Relaxed structures: P-3m1 MgI2(01-11) on Fd-3m Si(110)

4 cells of MgI2(01-11) on 6 of Si(110), with [1-213] along [1-10]; the film is strained by +1.6% and −4.5% in the plane and +1.1% along its normal. The learned potential PET-MAD placed the film on the substrate, for up to three pairs of terminations. DFT then relaxed up to 6 Å on each side of the interface, with the rest of the substrate held and the rest of the film rigid, and the same atoms of each slab alone.

The interface (12 H, 48 I, 24 Mg and 144 Si atoms), relaxed in r2SCAN+rVV10:
228
Lattice="-7.6806 0 0 -3.8403 -16.293 0 0 0 56" pbc="T T F"
H -7.673 -14.07 6.944
H -3.832 -14.07 6.944
H -9.589 -11.713 6.944
H -5.749 -11.713 6.944
H -7.673 -8.639 6.944
H -3.832 -8.639 6.944
H -5.749 -6.282 6.944
H -1.909 -6.282 6.944
H -7.673 -3.208 6.944
H -3.832 -3.208 6.944
H -5.749 -0.851 6.944
H -1.909 -0.851 6.944
Si -9.593 -16.273 8.16
Si -5.753 -16.273 8.16
Si -7.672 -14.938 8.161
Si -3.832 -14.938 8.161
Si -9.593 -10.842 8.16
Si -5.753 -10.842 8.16
Si -7.672 -9.507 8.161
Si -3.832 -9.507 8.161
Si -5.753 -5.411 8.16
Si -1.913 -5.411 8.16
Si -7.672 -4.076 8.161
Si -3.832 -4.076 8.161
Si -7.675 -13.57 10.06
Si -3.834 -13.57 10.06
Si -9.594 -12.216 10.059
Si -5.754 -12.216 10.059
Si -7.675 -8.139 10.06
Si -3.834 -8.139 10.06
Si -5.754 -6.785 10.059
Si -1.913 -6.785 10.059
Si -7.675 -2.708 10.06
Si -3.834 -2.708 10.06
Si -5.754 -1.354 10.059
Si -1.914 -1.354 10.059
Si -9.598 -16.289 11.974
Si -5.758 -16.289 11.974
Si -7.677 -14.934 11.973
Si -3.836 -14.934 11.973
Si -9.598 -10.858 11.974
Si -5.758 -10.858 11.974
Si -7.677 -9.503 11.973
Si -3.836 -9.503 11.973
Si -5.758 -5.427 11.974
Si -1.918 -5.427 11.974
Si -7.677 -4.072 11.973
Si -3.836 -4.072 11.973
Si -7.681 -13.578 13.887
Si -3.84 -13.578 13.887
Si -9.601 -12.22 13.887
Si -5.76 -12.22 13.887
Si -7.681 -8.146 13.887
Si -3.84 -8.146 13.887
Si -5.76 -6.789 13.887
Si -1.92 -6.789 13.887
Si -7.681 -2.716 13.887
Si -3.84 -2.716 13.887
Si -5.76 -1.358 13.887
Si -1.92 -1.358 13.887
Si -7.681 -14.935 15.808
Si -3.84 -14.935 15.808
Si -9.601 -10.862 15.808
Si -5.76 -10.862 15.808
Si -7.681 -9.504 15.808
Si -3.84 -9.504 15.808
Si -5.76 -5.431 15.808
Si -1.92 -5.431 15.808
Si -7.681 -4.073 15.808
Si -3.84 -4.073 15.808
Si -5.76 0 15.808
Si -1.92 0 15.808
Si -7.681 -13.578 17.728
Si -3.84 -13.578 17.728
Si -9.601 -12.22 17.728
Si -5.76 -12.22 17.728
Si -7.681 -8.146 17.728
Si -3.84 -8.146 17.728
Si -5.76 -6.789 17.728
Si -1.92 -6.789 17.728
Si -7.681 -2.716 17.728
Si -3.84 -2.716 17.728
Si -5.76 -1.358 17.728
Si -1.92 -1.358 17.728
Si -7.681 -14.935 19.648
Si -3.84 -14.935 19.648
Si -9.601 -10.862 19.648
Si -5.76 -10.862 19.648
Si -7.681 -9.504 19.648
Si -3.84 -9.504 19.648
Si -5.76 -5.431 19.648
Si -1.92 -5.431 19.648
Si -7.681 -4.073 19.648
Si -3.84 -4.073 19.648
Si -5.76 0 19.648
Si -1.92 0 19.648
Si -7.681 -13.578 21.568
Si -3.84 -13.578 21.568
Si -9.601 -12.22 21.568
Si -5.76 -12.22 21.568
Si -7.681 -8.146 21.568
Si -3.84 -8.146 21.568
Si -5.76 -6.789 21.568
Si -1.92 -6.789 21.568
Si -7.681 -2.716 21.568
Si -3.84 -2.716 21.568
Si -5.76 -1.358 21.568
Si -1.92 -1.358 21.568
Si -7.681 -14.935 23.488
Si -3.84 -14.935 23.488
Si -9.601 -10.862 23.488
Si -5.76 -10.862 23.488
Si -7.681 -9.504 23.488
Si -3.84 -9.504 23.488
Si -5.76 -5.431 23.488
Si -1.92 -5.431 23.488
Si -7.681 -4.073 23.488
Si -3.84 -4.073 23.488
Si -5.76 0 23.488
Si -1.92 0 23.488
Si -7.688 -13.551 25.374
Si -3.861 -13.571 25.365
Si -9.624 -12.225 25.438
Si -5.768 -12.212 25.407
Si -7.687 -8.153 25.448
Si -3.838 -8.153 25.449
Si -1.914 -6.763 25.435
Si -7.662 -2.716 25.416
Si -3.844 -2.731 25.41
Si -5.748 -1.353 25.401
Si -1.922 -1.402 25.352
Si -5.76 -6.758 25.475
Si -3.912 -14.954 27.221
Si -9.614 -16.21 27.268
Si -7.628 -14.956 27.264
Si -1.84 -5.371 27.334
Si -1.926 -0.086 27.251
Si -9.654 -10.957 27.449
Si -5.789 -10.946 27.381
Si -7.722 -9.628 27.362
Si -3.87 -9.565 27.387
Si -5.763 -5.354 27.407
Si -7.649 -3.962 27.407
Si -3.792 -4.047 27.372
Si -7.78 -7.805 28.752
Si -7.556 -13.378 28.962
Si -3.821 -7.902 29.021
Si -5.821 -1.377 29.082
Si -4.028 -13.839 29.235
Si -9.737 -12.601 29.238
Si -3.757 -2.505 29.171
Si -5.827 -6.714 29.345
Si -1.831 -1.139 29.338
Si -5.65 -12.133 29.439
Si -1.918 -6.557 29.359
Si -7.715 -2.707 29.417
Mg -4.745 -15.577 31.111
I -5.621 -0.046 31.313
I -4.159 -3.879 31.369
I -3.57 -8.684 31.532
I -9.874 -12.109 31.747
Mg -5.108 -11.211 31.923
Mg -5.963 -6.953 32.024
Mg -6.978 -2.994 31.994
I -7.303 -9.419 32.528
I -6.3 -13.736 32.704
I -8.24 -5.433 32.716
I -1.539 -1.403 32.903
I -4.197 -10.887 34.842
I -5.069 -6.775 34.832
I -6.009 -2.735 34.86
I -10.786 -14.924 35.074
Mg -5.478 -13.487 35.541
Mg -6.517 -9.334 35.487
Mg -7.44 -5.204 35.53
Mg -0.632 -1.069 35.581
I -7.006 -15.935 35.95
I -7.93 -11.853 35.858
I -8.889 -7.777 35.887
I -2.168 -3.699 35.934
I -5.042 -13.277 38.429
I -6.002 -9.204 38.429
I -6.963 -5.131 38.429
I -7.922 -1.058 38.429
Mg -6.493 -15.813 38.744
Mg -7.454 -11.74 38.744
Mg -8.414 -7.667 38.744
Mg -1.693 -3.594 38.744
I -8.905 -14.274 39.06
I -9.865 -10.201 39.06
I -3.144 -6.128 39.06
I -4.104 -2.054 39.06
I -6.113 -15.753 41.653
I -7.073 -11.679 41.653
I -8.033 -7.606 41.653
I -1.312 -3.533 41.653
Mg -8.524 -14.215 41.967
Mg -9.484 -10.142 41.967
Mg -2.764 -6.069 41.967
Mg -3.724 -1.996 41.967
I -3.255 -12.676 42.283
I -4.215 -8.603 42.283
I -5.175 -4.53 42.283
I -6.135 -0.456 42.283
I -8.152 -14.115 44.861
I -9.112 -10.042 44.861
I -2.392 -5.968 44.861
I -3.352 -1.895 44.861
Mg -10.551 -12.563 45.192
Mg -3.83 -8.49 45.192
Mg -4.79 -4.417 45.192
Mg -5.75 -0.344 45.192
I -4.364 -15.108 45.414
I -5.324 -11.034 45.414
I -6.284 -6.961 45.414
I -7.244 -2.888 45.414
I -10.181 -12.491 48.074
I -3.461 -8.418 48.074
I -4.421 -4.345 48.074
I -5.381 -0.271 48.074
Mg -4.073 -15.072 48.228
Mg -5.033 -10.998 48.228
Mg -5.993 -6.925 48.228
Mg -6.953 -2.852 48.228
I -6.162 -13.434 49.095
I -7.122 -9.36 49.095
I -8.082 -5.287 49.095
I -1.362 -1.214 49.095

The strained slab of P-3m1 MgI2(01-11) alone (48 I and 24 Mg atoms), relaxed in r2SCAN+rVV10:
72
Lattice="-7.6806 0 0 -3.8403 -16.293 0 0 0 30.72" pbc="T T F"
I -9.851 -12.545 6.624
I -3.13 -8.472 6.626
I -4.09 -4.397 6.624
I -5.051 -0.324 6.624
Mg -10.98 -14.975 7.486
Mg -4.259 -10.902 7.491
Mg -5.218 -6.829 7.487
Mg -6.179 -2.756 7.488
I -5.833 -13.494 7.638
I -6.794 -9.419 7.638
I -7.752 -5.348 7.638
I -1.032 -1.274 7.638
I -10.69 -14.938 10.3
I -3.968 -10.864 10.307
I -4.929 -6.792 10.303
I -5.888 -2.718 10.304
Mg -5.465 -13.409 10.519
Mg -6.425 -9.336 10.519
Mg -7.385 -5.262 10.519
Mg -0.664 -1.189 10.519
I -6.902 -15.933 10.853
I -7.862 -11.86 10.852
I -8.822 -7.786 10.852
I -2.102 -3.712 10.853
I -5.062 -13.305 13.431
I -6.022 -9.232 13.431
I -6.982 -5.159 13.431
I -0.262 -1.085 13.431
Mg -6.513 -15.841 13.745
Mg -7.474 -11.768 13.745
Mg -8.434 -7.695 13.745
Mg -1.713 -3.622 13.745
I -8.925 -14.302 14.061
I -9.885 -10.229 14.061
I -3.164 -6.156 14.061
I -4.125 -2.082 14.061
I -6.133 -15.78 16.654
I -7.093 -11.707 16.654
I -8.053 -7.634 16.654
I -1.332 -3.561 16.654
Mg -8.544 -14.243 16.968
Mg -9.504 -10.17 16.968
Mg -2.784 -6.097 16.968
Mg -3.744 -2.023 16.968
I -3.275 -12.704 17.284
I -4.235 -8.631 17.284
I -5.195 -4.558 17.284
I -6.155 -0.484 17.284
I -8.172 -14.143 19.863
I -9.132 -10.069 19.863
I -2.412 -5.996 19.863
I -3.372 -1.923 19.863
Mg -10.57 -12.591 20.193
Mg -3.85 -8.518 20.193
Mg -4.81 -4.445 20.193
Mg -5.77 -0.372 20.193
I -4.384 -15.136 20.415
I -5.344 -11.062 20.415
I -6.304 -6.989 20.415
I -7.264 -2.916 20.415
I -10.201 -12.519 23.076
I -3.481 -8.446 23.076
I -4.441 -4.372 23.076
I -5.401 -0.299 23.076
Mg -4.093 -15.099 23.23
Mg -5.053 -11.026 23.23
Mg -6.013 -6.953 23.23
Mg -6.973 -2.88 23.23
I -6.182 -13.461 24.096
I -7.142 -9.388 24.096
I -8.102 -5.315 24.096
I -1.382 -1.242 24.096
